Relaxed surfaces of Zr3Sc2Sn5CoNi4 (C2)

Miller indices refer to the conventional cell with roughly a = 13.7 Å, b = 6.1 Å, c = 9.7 Å, beta = 135.0°. A slab's termination, or an adsorbate's site, needn't be the most stable one. Unless it was free, the lattice is the bulk crystal's, which may come from another functional.

A (221) slab (5 Co, 20 Ni, 10 Sc, 25 Sn and 15 Zr atoms, net moment 7.8 μB), relaxed in r2SCAN with the first 15 atoms held:
75
Lattice="7.5327 0 0 -2.5081 17.7143 0 0 0 23.7629" pbc="T T F"
Zr 6.315 3.527 11.843
Ni 6.307 0.887 11.886
Sn 1.291 1.762 11.853
Ni 1.246 4.439 11.901
Sn 3.774 5.312 11.883
Zr 1.264 7.088 11.889
Ni 3.737 7.991 11.885
Sn -1.252 8.855 11.885
Zr 3.721 10.613 11.892
Co -1.263 11.493 11.86
Sn 1.22 12.39 11.895
Sc -1.258 14.221 11.879
Ni 1.297 15.033 11.881
Sn 3.778 15.947 11.891
Sc 1.29 17.687 11.92
Sn 3.698 5.268 7.487
Sn -1.247 8.827 7.464
Sn 1.171 1.845 7.557
Co 3.875 7.845 7.576
Sn 1.186 12.497 7.592
Sn 3.672 16.057 7.581
Zr 3.686 0.066 7.684
Ni 6.256 0.914 7.703
Zr 6.23 3.554 7.672
Ni 1.215 4.428 7.694
Zr 1.286 7.076 7.667
Sc 3.836 10.54 7.725
Ni -1.148 11.452 7.697
Sc -1.245 14.219 7.698
Ni 1.31 15.06 7.712
Co 2.523 0.843 9.635
Zr 0.031 0.02 9.714
Sc 2.504 3.526 9.726
Ni 5.073 4.389 9.704
Sn -0.008 5.329 9.748
Sc 5.016 7.085 9.742
Ni 0.065 7.946 9.694
Sn 2.538 8.838 9.712
Zr -0.001 10.608 9.697
Ni 2.515 11.506 9.679
Zr 2.531 14.175 9.726
Ni 5.019 15.074 9.672
Sn 4.966 1.756 9.79
Sn 5.029 12.42 9.752
Sn 0.002 15.959 9.786
Sn 5.026 1.787 14.013
Zr 2.506 3.533 14.024
Sn -0.052 5.319 14.016
Sc 5.031 7.126 14.018
Sn 2.491 8.87 14.026
Sn 5.031 12.413 13.974
Sn 0.013 15.926 14.024
Ni 2.513 0.876 14.101
Co 5.003 4.421 14.126
Ni 0.054 7.938 14.065
Sc -0.022 10.621 14.064
Ni 2.558 11.498 14.073
Zr 2.507 14.178 14.05
Ni 5.05 15.042 14.094
Zr -2.501 17.71 14.054
Sc 1.333 17.62 16.022
Ni 6.408 0.806 16.071
Sc 6.335 3.515 16.079
Ni 1.304 4.427 16.06
Sn 3.689 5.426 16.11
Zr 1.209 7.13 16.1
Ni 3.746 8.013 16.082
Zr 3.788 10.627 16.1
Ni -1.284 11.505 16.061
Zr -1.214 14.147 16.085
Sn 1.232 1.837 16.207
Co 1.383 14.905 16.192
Sn 6.237 8.87 16.293
Sn 1.217 12.328 16.298
Sn 3.799 15.91 16.327

A (40-3) slab (4 Co, 16 Ni, 8 Sc, 20 Sn and 12 Zr atoms, net moment 5 μB), relaxed in r2SCAN with the first 25 atoms held:
60
Lattice="6.1417 0 0 3.0708 15.3535 0 0 0 27.2717" pbc="T T F"
Zr 3.049 0.006 12.056
Sn 3.083 3.042 12.09
Zr 6.15 3.042 12.09
Zr 3.049 6.078 12.124
Sn 6.13 6.142 12.061
Sn 3.072 9.185 12.088
Sc 6.165 9.212 12.127
Sc 3.095 12.225 12.053
Sn 6.143 12.253 12.092
Sn 3.059 15.295 12.12
Ni 1.536 1.505 13.585
Ni 4.621 4.583 13.608
Ni 1.55 7.633 13.645
Co 7.644 13.785 13.626
Ni 4.607 10.711 13.667
Sc 3.095 3.003 15.126
Zr 6.12 6.138 15.128
Sn 3.059 12.274 15.133
Sn 6.143 3.031 15.165
Sn 3.059 6.074 15.192
Zr 3.079 9.174 15.163
Sn 6.154 9.174 15.163
Zr 6.12 12.21 15.197
Sc 3.095 15.344 15.2
Sn 6.143 15.317 15.16
Ni 4.721 10.709 7.724
Ni 7.604 13.837 7.725
Sn 3.086 12.28 8.921
Sn 2.975 0.056 8.95
Sn 6.126 3.028 8.995
Sn 6.213 9.101 9.018
Sc 3.063 3.071 9.09
Sc 6.142 6.021 9.058
Sn 3.039 6.137 9.054
Zr 3.117 9.236 9.092
Zr 6.156 12.261 9.121
Zr 9.134 15.341 9.108
Ni 4.599 1.501 10.55
Ni 1.521 4.552 10.55
Co 4.573 7.62 10.486
Ni 7.712 10.72 10.504
Ni 4.593 13.831 10.51
Ni 4.649 1.498 16.745
Ni 4.574 7.642 16.7
Ni 7.653 10.7 16.698
Ni 4.637 13.764 16.731
Co 1.496 4.599 16.767
Zr 6.192 15.319 18.144
Zr 6.183 2.998 18.166
Sn 3.14 3.097 18.236
Sc 3.117 6.113 18.19
Sn 6.135 6.109 18.193
Sc 5.977 9.239 18.156
Zr 3.074 12.192 18.162
Sn 2.919 9.099 18.264
Sn 6.128 12.226 18.323
Sn 3.124 15.301 18.304
Ni 1.645 1.507 19.536
Co 4.395 10.77 19.6
Ni 7.69 13.785 19.572

A (42-3) slab (5 Co, 20 Ni, 10 Sc, 25 Sn and 15 Zr atoms, net moment 7.2 μB), relaxed in r2SCAN with the first 15 atoms held:
75
Lattice="7.5147 0 0 -2.5122 17.7511 0 0 0 23.7711" pbc="T T F"
Zr -1.285 14.232 11.844
Sn 1.249 1.782 11.883
Co 3.74 2.648 11.861
Sc 6.306 3.572 11.874
Sn 3.759 5.288 11.896
Ni 6.262 6.242 11.881
Zr 1.25 7.109 11.89
Sn 6.238 8.906 11.855
Ni 1.231 9.742 11.913
Sc 3.72 10.663 11.927
Sn 1.245 12.428 11.886
Ni 3.763 13.343 11.855
Sn 3.752 15.987 11.892
Ni -1.256 16.859 11.908
Zr 1.247 17.702 11.893
Sn 1.274 1.777 7.466
Sn 3.824 5.305 7.533
Sn 1.278 12.451 7.503
Sn -1.199 8.834 7.561
Sn 3.782 15.87 7.594
Co -1.397 16.921 7.551
Sc 3.704 0.037 7.682
Ni 3.74 2.722 7.698
Zr 6.287 3.556 7.687
Ni 6.238 6.214 7.703
Sc 1.263 7.117 7.684
Ni 1.218 9.839 7.684
Zr 3.714 10.687 7.656
Ni 3.754 13.287 7.739
Zr -1.274 14.176 7.664
Co 4.998 9.74 9.589
Sc 7.51 0.017 9.731
Ni -0.007 2.707 9.676
Zr 2.518 3.544 9.703
Ni 2.495 6.229 9.711
Zr 5.004 7.096 9.734
Sc 0.023 10.675 9.736
Ni -0.045 13.374 9.697
Sn -0.047 16.009 9.696
Ni 2.45 16.847 9.691
Sn 5.034 1.756 9.763
Sn 0.027 5.337 9.755
Sn 2.51 8.889 9.767
Sn 5.022 12.364 9.781
Zr 2.48 14.19 9.757
Sn 5.014 1.801 13.976
Sn 0.012 5.325 14.041
Zr 5.04 7.112 14.036
Sn 2.524 8.863 14.02
Zr -0.017 10.633 14.029
Sn 5.003 12.439 14.003
Sc 2.511 14.225 14.02
Sn 0.004 15.927 14.032
Zr 0.013 0.006 14.066
Ni -0.039 2.67 14.102
Sc 2.481 3.523 14.052
Ni 2.499 6.244 14.069
Ni 4.981 9.784 14.087
Co -0.023 13.288 14.127
Ni 2.471 16.92 14.07
Zr 3.734 0.032 16.07
Ni 3.764 2.634 16.062
Zr 6.286 3.562 16.099
Sc 1.205 7.141 16.071
Ni 1.259 9.793 16.063
Zr 3.774 10.636 16.093
Sn 1.304 12.373 16.135
Ni 3.682 13.351 16.077
Sc -1.379 14.268 16.074
Ni -1.321 16.944 16.067
Sn 3.804 5.217 16.158
Co 6.122 6.292 16.18
Sn 1.287 1.804 16.322
Sn -1.224 8.908 16.32
Sn 3.726 15.985 16.279

A (010) slab (4 Co, 16 Ni, 8 Sc, 20 Sn and 12 Zr atoms, net moment 5.8 μB), relaxed in r2SCAN with the first 25 atoms held:
60
Lattice="9.7069 0 0 0.0279 9.72 0 0 0 27.2834" pbc="T T F"
Zr 0 0 12.114
Sn 2.917 0.974 12.107
Zr 5.851 1.988 12.084
Sn 8.763 2.953 12.094
Sc 1.997 3.872 12.129
Sn 4.867 4.86 12.118
Sc 7.738 5.848 12.129
Sn 0.972 6.767 12.094
Zr 3.883 7.732 12.084
Sn 6.818 8.746 12.107
Co 4.853 0 13.608
Ni 0.938 1.928 13.642
Ni 8.796 7.792 13.642
Ni 6.791 3.872 13.656
Ni 2.943 5.848 13.656
Sn 0 0 15.188
Sc 2.87 0.988 15.2
Sn 5.811 1.907 15.164
Zr 8.723 2.872 15.154
Sn 1.951 3.886 15.178
Zr 4.867 4.86 15.185
Sn 7.784 5.834 15.178
Zr 1.012 6.848 15.154
Sn 3.924 7.813 15.164
Sc 6.864 8.732 15.2
Ni 0.884 1.941 7.735
Ni 2.994 5.862 7.729
Ni 6.772 3.89 7.754
Sn 5.783 1.873 8.98
Sn 1.95 3.888 8.993
Sn 7.811 5.866 9.019
Sn 3.952 7.865 8.973
Sn 9.7 9.653 8.978
Sc 2.841 0.997 9.129
Zr 8.696 2.877 9.104
Zr 4.885 4.866 9.131
Zr 1.063 6.836 9.092
Sc 6.848 8.734 9.117
Ni 3.935 2.912 10.542
Co 9.719 4.884 10.499
Ni 5.803 6.824 10.543
Ni 7.767 0.96 10.557
Ni 1.96 8.726 10.557
Ni 7.767 0.963 16.735
Ni 3.919 2.945 16.737
Ni 5.808 6.79 16.745
Ni 1.957 8.735 16.731
Co 0.013 4.832 16.766
Zr 0.007 0.005 18.171
Zr 5.772 1.903 18.184
Sn 8.7 2.934 18.234
Sc 1.973 3.821 18.202
Sc 7.744 5.853 18.188
Zr 3.959 7.852 18.178
Sn 2.845 1.001 18.284
Sn 4.844 4.87 18.286
Sn 1.068 6.753 18.253
Sn 6.849 8.745 18.306
Ni 8.893 7.836 19.53
Co 4.827 0.027 19.613

A (30-1) slab (5 Co, 20 Ni, 10 Sc, 25 Sn and 15 Zr atoms, net moment 5.8 μB), relaxed in r2SCAN:
75
Lattice="6.1417 0 0 0 21.6861 0 0 0 23.7992" pbc="T T F"
Sn 3.057 0.037 7.419
Sn 3.104 4.357 7.5
Sn 3.126 8.625 7.614
Sn 3.155 12.932 7.596
Co 4.415 15.168 7.598
Sn 3.17 17.411 7.571
Zr 6.129 0.041 7.683
Ni 4.61 2.185 7.703
Zr 6.14 4.344 7.697
Ni 4.619 6.482 7.727
Zr 0.015 8.64 7.711
Ni 4.553 10.783 7.738
Sc 6.12 13 7.715
Sc 6.135 17.341 7.688
Ni 4.567 19.582 7.71
Ni 1.512 0.015 9.671
Zr 3.074 2.166 9.689
Ni 1.496 4.305 9.692
Co 1.478 8.649 9.669
Ni 1.513 13.027 9.726
Sn 0.011 15.189 9.714
Zr 3.086 15.185 9.742
Ni 1.543 17.362 9.701
Sn 0.035 19.527 9.74
Zr 3.093 19.564 9.721
Sn 0.004 2.169 9.812
Sn 0.024 6.485 9.81
Sc 3.079 6.476 9.773
Sn 0.017 10.831 9.78
Sc 3.062 10.809 9.785
Ni 4.622 19.497 11.85
Sn 3.069 0.01 11.899
Co 4.543 2.166 11.9
Sn 3.069 4.322 11.9
Sc 6.135 4.346 11.912
Ni 4.622 6.52 11.949
Zr 0.015 8.663 11.907
Sn 3.073 8.652 11.891
Ni 4.638 10.84 11.946
Zr 0.014 13.009 11.9
Sn 3.09 13.009 11.9
Ni 4.638 15.178 11.854
Zr 0.015 17.355 11.892
Sn 3.073 17.365 11.908
Sc 6.135 21.672 11.887
Sn 0.004 2.163 13.987
Sn 0.017 15.186 14.019
Sc 3.062 15.209 14.014
Sn 0.024 19.533 13.989
Sc 3.079 19.542 14.027
Ni 1.496 0.026 14.108
Zr 3.074 2.165 14.11
Ni 1.512 4.317 14.128
Sn 0.035 6.491 14.059
Zr 3.093 6.454 14.078
Ni 1.543 8.656 14.098
Sn 0.011 10.829 14.085
Zr 3.086 10.833 14.057
Ni 1.513 12.991 14.073
Co 1.478 17.369 14.131
Ni 4.61 2.147 16.097
Zr 6.129 4.291 16.116
Ni 4.567 6.436 16.089
Sc 6.135 8.677 16.111
Sc 6.12 13.017 16.085
Ni 4.553 15.235 16.061
Zr 0.015 17.377 16.088
Ni 4.619 19.536 16.072
Zr 6.14 21.674 16.102
Sn 3.17 8.607 16.228
Co 4.415 10.85 16.201
Sn 3.155 13.085 16.203
Sn 3.126 17.393 16.185
Sn 3.104 21.66 16.299
Sn 3.057 4.295 16.38

A (11-2) slab (3 Co, 12 Ni, 6 Sc, 15 Sn and 9 Zr atoms, net moment 7.4 μB), relaxed in r2SCAN with the first 15 atoms held:
45
Lattice="7.5327 0 0 3.7856 10.8568 0 0 0 23.8887" pbc="T T F"
Sc 1.231 2.213 11.043
Zr 5.072 0.014 11.055
Zr 5.026 4.353 11.072
Sc 8.808 6.515 11.12
Zr 5.003 8.65 11.055
Ni 6.253 6.518 11.932
Co 6.309 10.839 11.934
Ni 6.255 2.18 11.957
Ni 2.552 4.351 11.975
Ni 10.072 8.709 11.966
Sn 0.04 0.019 12.832
Sn 3.738 2.149 12.832
Sn 7.541 4.352 12.84
Sn 3.772 6.529 12.846
Sn 7.544 8.692 12.839
Sc 3.76 2.195 7.682
Zr 7.602 4.415 7.676
Zr 3.71 6.505 7.686
Sc 7.578 8.624 7.66
Zr 11.311 10.854 7.716
Ni 1.23 2.178 8.411
Co 8.836 6.457 8.432
Ni 4.98 8.684 8.441
Ni 5.074 0.007 8.453
Ni 5.042 4.39 8.452
Sn 6.276 2.213 9.283
Sn 2.522 4.336 9.341
Sn 6.318 6.536 9.297
Sn 10.011 8.65 9.317
Sn 6.317 10.852 9.28
Zr 6.263 2.177 14.591
Zr 2.52 4.349 14.586
Sc 6.286 6.52 14.553
Zr 10.066 8.7 14.603
Sc 6.31 10.845 14.612
Ni 3.787 2.19 15.506
Ni 3.759 6.533 15.487
Ni 7.566 8.697 15.525
Ni 11.291 10.85 15.491
Co 7.545 4.335 15.594
Sn 5.01 0.006 16.187
Sn 1.268 2.144 16.157
Sn 5.031 4.378 16.183
Sn 8.789 6.521 16.187
Sn 5.055 8.683 16.152

A (31-1) slab (3 Co, 12 Ni, 6 Sc, 15 Sn and 9 Zr atoms, net moment 5.2 μB), relaxed in r2SCAN with the first 15 atoms held:
45
Lattice="7.5147 0 0 3.7415 10.8602 0 0 0 23.9436" pbc="T T F"
Sn 7.512 0.009 11.094
Sn 3.769 2.152 11.118
Sn 7.501 4.362 11.098
Sn 3.738 6.538 11.05
Sn 7.499 8.7 11.09
Ni 1.261 2.209 11.954
Ni 4.995 4.376 11.97
Ni 8.751 6.521 12.004
Ni 4.981 8.667 12.005
Co 8.763 10.845 11.96
Zr 2.492 4.359 12.814
Sc 6.287 2.221 12.875
Zr 6.248 6.528 12.871
Zr 10.029 8.654 12.893
Sc 6.196 10.857 12.885
Sn 2.48 0.001 7.748
Sn 6.25 2.181 7.737
Sn 2.477 4.342 7.746
Sn 10.032 8.689 7.748
Sn 6.292 6.533 7.774
Co 3.763 6.514 8.293
Ni 7.51 0.034 8.42
Ni 3.746 2.176 8.446
Ni 7.492 4.329 8.436
Ni 7.511 8.713 8.406
Zr 4.997 0.006 9.286
Zr 1.242 2.18 9.336
Zr 4.996 4.345 9.341
Sc 8.771 6.521 9.371
Sc 5.006 8.703 9.37
Sn 4.989 0.025 14.593
Sn 1.241 2.172 14.592
Sn 5.018 4.353 14.636
Sn 8.769 6.503 14.662
Sn 4.994 8.701 14.651
Co 2.523 4.282 15.409
Ni 6.242 2.141 15.509
Ni 6.276 6.568 15.473
Ni 9.987 8.74 15.513
Ni 2.494 0.011 15.587
Sc 7.546 4.322 16.237
Sc 3.737 6.476 16.236
Zr 0.018 0.031 16.257
Zr 3.713 2.21 16.259
Zr 7.498 8.729 16.26
